Relaxed structures from a DFT study of the Ga vacancy at the As core of the 30° Shockley partial in GaAs (F-43m)

They can include metastable forms and reference structures, such as a clean host or a free molecule. Learned potentials proposed many of the starting structures, and made any amorphous part.

The defect in the dipole's cell (As288Ga287, charge -2, net moment 1 μB), relaxed in r2SCAN:
575
Lattice="21.4436 -19.6645 0.9696 20.3312 19.6645 -0.8532 0 0 16.0337" pbc="T T T"
As 12.493 9.407 -0.357
Ga 28.722 10.235 -0.288
As 17.19 6.132 -0.182
As 24.149 6.122 -0.15
Ga 26.456 6.94 -0.204
As 19.486 9.392 -0.161
As 26.426 9.389 -0.208
Ga 14.826 10.215 -0.23
Ga 21.803 10.205 -0.155
As 14.857 12.677 -0.202
As 21.907 2.851 -0.07
Ga 17.243 3.679 -0.117
Ga 24.212 3.671 -0.096
Ga 19.509 6.939 -0.15
As 21.806 12.656 -0.119
Ga 17.19 13.489 -0.128
Ga 24.118 13.474 -0.145
As 24.142 15.917 -0.07
Ga 22.014 0.399 0.045
As 17.259 15.944 -0.041
Ga 19.595 16.777 -0.012
As 12.926 -0.441 0.134
Ga 15.175 0.415 0.052
Ga 26.857 -2.857 0.238
Ga 12.957 -2.899 0.268
As 29.294 -6.935 0.404
As 31.643 -3.581 0.397
Ga 10.719 -6.28 0.46
Ga 31.623 -6.065 0.498
As 10.732 -3.875 0.461
As 8.387 -7.001 0.594
Ga 6.113 -2.923 0.682
Ga 34.002 -2.805 0.864
As 6.306 -0.51 0.866
As 41.24 -0.426 1.115
Ga 4.059 0.405 1.054
Ga 38.952 0.412 1.168
As 4.292 2.859 1.247
As 34.167 -0.362 1.283
Ga 6.698 3.576 1.448
As 6.665 6.081 1.408
Ga 34.494 3.749 1.508
As 34.53 6.192 1.535
As 9.326 -0.513 1.564
Ga 8.984 6.927 1.574
Ga 11.327 10.258 1.621
As 11.386 2.822 1.719
As 32.193 2.997 1.676
As 13.68 6.129 1.725
Ga 29.909 7.001 1.671
As 29.89 9.438 1.691
Ga 13.698 3.665 1.8
As 27.622 6.136 1.791
Ga 16.004 6.942 1.806
As 15.999 9.402 1.788
As 22.961 9.389 1.845
Ga 18.323 10.213 1.841
Ga 25.271 10.209 1.805
As 25.268 12.654 1.839
As 18.422 2.857 1.911
As 25.379 2.856 1.911
Ga 20.734 3.67 1.921
Ga 27.677 3.681 1.851
As 20.675 6.122 1.864
Ga 22.988 6.938 1.855
As 18.342 12.67 1.878
Ga 20.663 13.489 1.897
As 23.212 -0.42 2.048
As 30.043 -0.405 1.955
Ga 11.582 0.371 2.019
Ga 25.514 0.404 2.01
As 20.721 15.943 1.982
Ga 23.043 16.78 1.972
As 16.256 -0.412 2.106
Ga 18.554 0.408 2.066
As 18.746 -16.788 2.215
Ga 21.067 -15.968 2.192
As 21.038 -3.686 2.188
Ga 16.387 -2.864 2.208
Ga 23.35 -2.871 2.192
As 21.121 -13.509 2.261
Ga 16.505 -12.668 2.314
Ga 23.449 -12.701 2.282
As 16.504 -10.218 2.332
As 23.459 -10.237 2.298
Ga 18.815 -9.406 2.293
Ga 25.784 -9.42 2.343
As 18.787 -6.953 2.271
As 25.769 -6.96 2.31
Ga 14.145 -6.144 2.341
Ga 21.1 -6.14 2.258
As 14.095 -3.692 2.29
As 28.051 -3.676 2.286
Ga 9.488 -2.871 2.332
Ga 30.372 -2.818 2.323
Ga 28.094 -6.134 2.381
Ga 32.172 0.656 2.377
As 30.452 -10.255 2.488
Ga 11.873 -9.428 2.461
As 11.852 -6.987 2.483
As 32.794 -6.928 2.537
Ga 7.232 -6.159 2.612
As 7.223 -3.732 2.684
Ga 35.136 -6.146 2.76
As 35.194 -3.688 2.846
Ga 37.553 -2.887 2.941
As 2.875 -0.429 3.016
Ga 0.594 0.413 3.041
As 37.797 -0.434 3.152
Ga 35.515 0.368 3.248
As 7.838 2.588 3.399
As 35.624 2.858 3.461
Ga 10.044 3.617 3.616
As 10.179 6.103 3.604
Ga 33.382 6.994 3.559
Ga 31.086 3.849 3.69
As 31.052 6.263 3.678
Ga 12.489 6.948 3.703
As 12.501 9.423 3.653
Ga 28.735 10.236 3.715
As 14.904 2.858 3.844
As 28.841 2.863 3.843
As 17.181 6.123 3.827
Ga 26.464 6.952 3.801
As 19.487 9.392 3.847
As 26.432 9.401 3.798
Ga 14.828 10.23 3.779
As 14.851 12.692 3.809
As 21.912 2.853 3.934
Ga 17.23 3.666 3.894
Ga 24.215 3.672 3.91
As 24.158 6.125 3.856
Ga 19.502 6.936 3.86
Ga 21.804 10.212 3.853
As 21.818 12.666 3.888
Ga 17.183 13.495 3.885
Ga 24.132 13.501 3.858
As 24.193 15.948 3.94
Ga 22.05 0.402 4.041
Ga 28.912 0.383 3.98
As 17.241 15.949 3.979
Ga 19.573 16.779 3.999
As 12.658 -0.425 4.142
As 19.755 -0.418 4.059
As 26.625 -0.42 4.057
Ga 14.992 0.41 4.061
As 22.212 -16.788 4.187
Ga 17.59 -15.965 4.236
Ga 24.561 -15.988 4.219
As 17.567 -3.688 4.207
As 24.529 -3.692 4.22
Ga 19.868 -2.87 4.181
As 17.648 -13.505 4.301
As 24.608 -13.518 4.284
Ga 19.963 -12.689 4.271
Ga 26.945 -12.699 4.347
As 19.971 -10.23 4.294
Ga 15.349 -9.406 4.346
Ga 22.291 -9.417 4.296
As 15.322 -6.959 4.329
As 22.267 -6.959 4.272
Ga 17.626 -6.139 4.274
Ga 24.588 -6.147 4.298
Ga 12.896 -2.866 4.276
Ga 26.846 -2.865 4.255
As 13.049 -10.235 4.43
As 26.957 -10.229 4.36
As 29.299 -6.929 4.412
As 10.586 -3.619 4.431
As 31.661 -3.578 4.402
Ga 29.289 -9.405 4.465
Ga 10.65 -6.098 4.46
Ga 31.63 -6.062 4.503
As 8.377 -6.986 4.593
As 6.474 -0.318 4.631
Ga 6.143 -2.745 4.736
Ga 34.043 -2.841 4.857
Ga 32.258 0.651 4.861
Ga 4.183 0.38 5
As 41.17 -0.422 5.133
Ga 38.883 0.414 5.206
As 4.298 2.867 5.236
Ga 6.678 3.695 5.225
As 34.382 -0.427 5.278
As 6.653 6.157 5.399
Ga 34.516 3.753 5.485
As 34.54 6.194 5.541
As 32.232 2.976 5.638
Ga 8.988 6.943 5.561
Ga 11.329 10.265 5.629
As 11.365 2.803 5.697
As 13.673 6.117 5.736
Ga 29.905 7.009 5.708
As 29.889 9.444 5.708
Ga 13.691 3.647 5.817
Ga 27.67 3.685 5.829
As 27.618 6.14 5.799
Ga 15.999 6.935 5.816
As 15.996 9.396 5.793
Ga 18.321 10.209 5.848
Ga 25.27 10.205 5.813
As 25.258 12.65 5.848
As 30.242 -0.348 5.949
As 18.428 2.856 5.913
As 25.373 2.856 5.92
Ga 20.738 3.669 5.927
As 20.677 6.122 5.869
Ga 22.99 6.936 5.859
As 22.96 9.387 5.851
As 18.343 12.665 5.883
Ga 20.664 13.49 5.899
Ga 23.035 16.788 5.949
As 16.27 -0.418 6.035
Ga 18.566 0.406 6.03
Ga 25.478 0.403 6.047
As 20.718 15.943 5.982
As 23.188 -0.423 6.073
As 18.728 -16.786 6.226
Ga 21.052 -15.963 6.196
As 21.035 -3.688 6.201
Ga 16.389 -2.868 6.195
Ga 23.346 -2.874 6.204
Ga 11.58 0.396 6.236
As 21.115 -13.504 6.268
Ga 16.511 -12.666 6.319
Ga 23.443 -12.689 6.28
As 16.507 -10.216 6.343
As 23.458 -10.227 6.305
Ga 18.817 -9.406 6.302
As 18.787 -6.953 6.282
As 25.777 -6.949 6.319
Ga 14.15 -6.152 6.331
Ga 21.099 -6.142 6.269
As 14.098 -3.702 6.256
As 28.074 -3.656 6.291
Ga 30.401 -2.781 6.321
Ga 11.873 -9.428 6.429
Ga 25.786 -9.411 6.351
As 11.852 -6.987 6.408
Ga 28.105 -6.119 6.388
As 30.455 -10.243 6.5
As 32.792 -6.923 6.55
Ga 7.224 -6.183 6.618
Ga 9.509 -2.981 6.584
As 7.21 -3.749 6.683
Ga 35.132 -6.141 6.78
Ga 7.256 0.405 6.846
As 35.179 -3.682 6.883
As 2.86 -0.413 6.935
Ga 37.532 -2.874 6.962
Ga 0.587 0.421 7.009
As 9.467 -0.593 7.224
As 37.714 -0.414 7.206
Ga 35.419 0.446 7.337
As 7.744 2.832 7.306
As 35.606 2.905 7.483
Ga 10.121 3.582 7.626
As 10.149 6.076 7.608
Ga 33.376 6.996 7.562
Ga 31.089 3.728 7.676
As 31.073 6.179 7.674
Ga 12.476 6.929 7.709
As 12.492 9.408 7.66
Ga 28.723 10.232 7.723
As 14.939 2.854 7.848
As 28.814 2.886 7.84
As 17.192 6.133 7.834
Ga 26.456 6.939 7.811
As 26.427 9.388 7.806
Ga 14.825 10.215 7.786
As 14.855 12.678 7.815
Ga 28.998 0.442 7.914
As 21.908 2.85 7.944
Ga 17.248 3.68 7.898
Ga 24.213 3.67 7.919
As 24.149 6.122 7.865
Ga 19.51 6.941 7.867
As 19.488 9.395 7.855
Ga 21.805 10.21 7.861
As 21.807 12.663 7.897
Ga 17.187 13.489 7.888
Ga 24.118 13.485 7.865
As 24.14 15.935 7.94
As 26.696 -0.408 8.034
As 17.252 15.945 7.977
Ga 19.584 16.779 8.003
As 12.945 -0.453 8.12
As 19.712 -0.417 8.07
Ga 15.191 0.413 8.053
Ga 22.014 0.398 8.057
As 22.208 -16.782 8.185
Ga 24.551 -15.964 8.183
As 17.552 -3.685 8.213
As 24.538 -3.684 8.227
Ga 19.856 -2.868 8.188
Ga 17.589 -15.959 8.251
As 17.646 -13.5 8.312
As 24.598 -13.502 8.287
Ga 19.962 -12.686 8.28
As 19.974 -10.228 8.303
Ga 22.293 -9.414 8.305
As 15.31 -6.958 8.336
As 22.273 -6.956 8.281
Ga 17.616 -6.139 8.282
Ga 24.593 -6.141 8.307
Ga 12.973 -2.911 8.28
Ga 26.858 -2.857 8.256
Ga 26.932 -12.688 8.354
As 13.03 -10.219 8.432
As 26.954 -10.222 8.374
Ga 15.34 -9.41 8.354
As 29.295 -6.928 8.425
As 31.645 -3.578 8.415
Ga 29.287 -9.403 8.476
Ga 10.725 -6.295 8.465
Ga 31.624 -6.061 8.516
As 10.744 -3.888 8.451
As 8.388 -7.001 8.595
Ga 6.106 -2.89 8.718
Ga 34.004 -2.802 8.882
As 6.14 -0.421 8.861
Ga 3.902 0.43 9.002
As 41.219 -0.422 9.129
Ga 38.937 0.413 9.188
As 4.227 2.878 9.24
As 34.173 -0.361 9.304
Ga 6.597 3.672 9.296
As 6.639 6.138 9.406
Ga 34.495 3.75 9.525
As 34.531 6.193 9.551
Ga 8.983 6.923 9.577
Ga 11.326 10.255 9.637
As 11.42 2.81 9.698
As 32.194 2.996 9.694
As 13.684 6.129 9.739
Ga 29.91 6.995 9.684
As 29.894 9.431 9.7
As 9.569 -0.619 9.752
Ga 13.732 3.669 9.813
As 27.622 6.133 9.806
Ga 16.01 6.943 9.823
As 15.998 9.402 9.804
Ga 25.272 10.204 9.82
As 25.265 12.652 9.85
As 18.428 2.857 9.925
As 25.379 2.855 9.928
Ga 20.739 3.67 9.937
Ga 27.677 3.679 9.867
As 20.677 6.123 9.88
Ga 22.989 6.937 9.871
As 22.962 9.389 9.86
Ga 18.323 10.213 9.857
As 18.34 12.67 9.895
Ga 20.662 13.488 9.912
As 30.044 -0.404 9.973
Ga 25.512 0.403 10.026
As 20.712 15.942 9.997
Ga 23.032 16.773 9.977
As 16.272 -0.416 10.111
As 23.21 -0.421 10.063
Ga 11.753 0.394 10.062
Ga 18.566 0.406 10.077
As 18.738 -16.787 10.232
Ga 21.056 -15.961 10.201
As 21.037 -3.687 10.204
Ga 16.402 -2.869 10.22
Ga 23.349 -2.872 10.209
As 21.115 -13.504 10.278
Ga 16.506 -12.669 10.331
Ga 23.439 -12.69 10.292
As 16.504 -10.218 10.349
As 23.455 -10.23 10.317
Ga 18.816 -9.407 10.309
As 18.787 -6.953 10.287
As 25.767 -6.954 10.332
Ga 21.1 -6.141 10.276
As 14.113 -3.706 10.297
As 28.05 -3.674 10.305
Ga 30.372 -2.817 10.341
Ga 25.779 -9.413 10.365
Ga 14.156 -6.157 10.353
Ga 28.093 -6.131 10.401
Ga 9.551 -3.008 10.388
Ga 32.175 0.656 10.396
As 30.449 -10.258 10.507
Ga 11.88 -9.444 10.47
As 11.865 -7.006 10.484
As 32.793 -6.931 10.556
Ga 7.238 -6.198 10.619
As 7.249 -3.759 10.669
Ga 7.486 0.412 10.743
Ga 35.135 -6.147 10.778
As 35.193 -3.689 10.865
Ga 37.551 -2.887 10.961
As 2.827 -0.429 11.013
Ga 0.552 0.417 11.065
As 37.801 -0.434 11.18
Ga 35.518 0.369 11.273
As 7.798 2.82 11.303
As 35.624 2.86 11.482
Ga 10.171 3.575 11.635
As 10.162 6.068 11.617
Ga 33.382 6.993 11.577
Ga 31.086 3.849 11.708
As 31.052 6.263 11.695
Ga 12.487 6.927 11.719
As 12.493 9.406 11.669
Ga 28.74 10.217 11.726
As 17.186 6.125 11.844
Ga 26.463 6.947 11.817
As 26.432 9.396 11.813
Ga 14.824 10.22 11.796
As 14.848 12.685 11.826
As 14.923 2.854 11.861
As 28.841 2.863 11.86
Ga 17.244 3.669 11.91
Ga 24.214 3.67 11.927
As 24.157 6.123 11.872
Ga 19.506 6.938 11.876
As 19.489 9.393 11.863
Ga 21.806 10.211 11.869
As 21.819 12.666 11.903
Ga 17.181 13.49 11.903
Ga 24.135 13.486 11.875
As 24.185 15.94 11.947
Ga 28.911 0.383 11.996
As 21.912 2.853 11.952
As 17.241 15.947 11.997
Ga 19.573 16.776 12.019
As 19.755 -0.418 12.078
As 26.623 -0.419 12.074
Ga 15.055 0.407 12.085
Ga 22.05 0.401 12.059
As 22.194 -16.785 12.202
Ga 24.532 -15.964 12.222
As 17.569 -3.689 12.227
As 24.526 -3.692 12.24
Ga 19.87 -2.87 12.199
As 12.743 -0.442 12.172
Ga 17.59 -15.965 12.256
As 17.647 -13.504 12.321
As 24.593 -13.505 12.303
Ga 19.962 -12.689 12.292
As 19.97 -10.229 12.314
Ga 22.289 -9.417 12.318
As 15.324 -6.961 12.349
As 22.266 -6.96 12.292
Ga 17.627 -6.141 12.292
Ga 24.586 -6.147 12.321
Ga 12.94 -2.89 12.292
Ga 26.844 -2.864 12.273
Ga 26.93 -12.698 12.373
As 13.049 -10.237 12.449
As 26.954 -10.23 12.382
Ga 15.35 -9.409 12.365
As 29.298 -6.933 12.431
As 31.66 -3.58 12.42
Ga 29.288 -9.41 12.485
Ga 10.678 -6.158 12.476
Ga 31.628 -6.065 12.521
As 10.646 -3.691 12.463
As 8.39 -7.008 12.601
Ga 6.175 -2.905 12.725
As 6.403 -0.445 12.798
Ga 34.042 -2.842 12.876
Ga 32.257 0.652 12.88
Ga 4.095 0.404 12.972
As 41.182 -0.426 13.175
Ga 38.89 0.413 13.239
As 4.265 2.863 13.242
As 34.38 -0.428 13.299
Ga 6.624 3.651 13.333
As 6.655 6.122 13.408
Ga 34.516 3.755 13.505
As 34.538 6.196 13.562
Ga 8.992 6.919 13.59
Ga 11.326 10.255 13.647
As 11.386 2.786 13.735
As 32.231 2.977 13.657
Ga 29.904 7.009 13.726
As 29.889 9.444 13.729
Ga 13.712 3.648 13.832
Ga 27.669 3.685 13.847
As 13.674 6.115 13.754
As 27.617 6.14 13.816
Ga 16.002 6.935 13.832
As 15.997 9.396 13.81
Ga 25.268 10.196 13.83
As 18.429 2.857 13.935
As 25.372 2.857 13.938
Ga 20.74 3.669 13.945
As 20.678 6.121 13.887
Ga 22.989 6.933 13.876
As 22.959 9.383 13.869
Ga 18.323 10.209 13.865
As 25.259 12.64 13.866
As 18.346 12.666 13.899
Ga 20.669 13.489 13.918
As 30.24 -0.348 13.966
As 20.729 15.945 13.997
Ga 23.055 16.78 13.977
As 16.283 -0.418 14.075
As 23.186 -0.422 14.092
Ga 18.575 0.406 14.057
Ga 25.476 0.403 14.065
As 18.731 -16.787 14.248
Ga 21.056 -15.966 14.224
As 21.034 -3.687 14.221
Ga 16.398 -2.87 14.219
Ga 23.345 -2.872 14.223
Ga 11.634 0.371 14.231
As 21.115 -13.507 14.291
Ga 16.51 -12.665 14.339
Ga 23.443 -12.694 14.314
As 23.459 -10.232 14.328
Ga 18.815 -9.406 14.323
As 18.785 -6.952 14.303
As 25.777 -6.955 14.339
Ga 21.098 -6.141 14.289
As 14.108 -3.704 14.291
As 28.072 -3.657 14.308
Ga 30.399 -2.782 14.338
As 16.505 -10.215 14.364
Ga 25.788 -9.42 14.379
As 11.859 -6.998 14.445
Ga 14.154 -6.155 14.354
Ga 28.104 -6.121 14.406
As 30.451 -10.262 14.514
Ga 11.875 -9.436 14.454
As 32.79 -6.931 14.566
Ga 7.236 -6.23 14.632
Ga 9.536 -3.042 14.574
As 7.238 -3.806 14.699
Ga 35.13 -6.146 14.797
As 35.178 -3.686 14.9
Ga 7.374 0.395 14.919
Ga 37.532 -2.877 14.982
As 2.947 -0.426 14.992
Ga 0.64 0.409 15.046
As 9.547 -0.656 15.112
As 37.714 -0.417 15.23
Ga 35.419 0.446 15.357
As 7.763 2.816 15.361
As 35.608 2.905 15.501
As 10.152 6.071 15.633
Ga 33.374 6.999 15.584
Ga 10.144 3.576 15.671
Ga 31.087 3.731 15.694
As 31.071 6.183 15.694
Ga 12.477 6.928 15.73
Ga 28.997 0.442 15.93
As 14.932 2.856 15.875
As 28.813 2.887 15.858
As 19.712 -0.415 16.097
As 26.696 -0.408 16.051
As 22.225 -16.791 16.209
Ga 24.571 -15.988 16.249
As 17.551 -3.683 16.239
As 24.538 -3.685 16.244
Ga 19.855 -2.867 16.21
Ga 17.591 -15.96 16.272
As 17.646 -13.501 16.331
As 24.611 -13.522 16.311
Ga 19.962 -12.687 16.303
As 19.974 -10.229 16.322
Ga 22.293 -9.416 16.326
As 22.273 -6.958 16.299
Ga 17.613 -6.136 16.303
Ga 24.593 -6.142 16.324
Ga 26.954 -12.731 16.4
As 26.961 -10.252 16.393
Ga 15.337 -9.406 16.375
As 15.307 -6.955 16.362
As 13.027 -10.216 16.46
Ga 29.287 -9.413 16.493
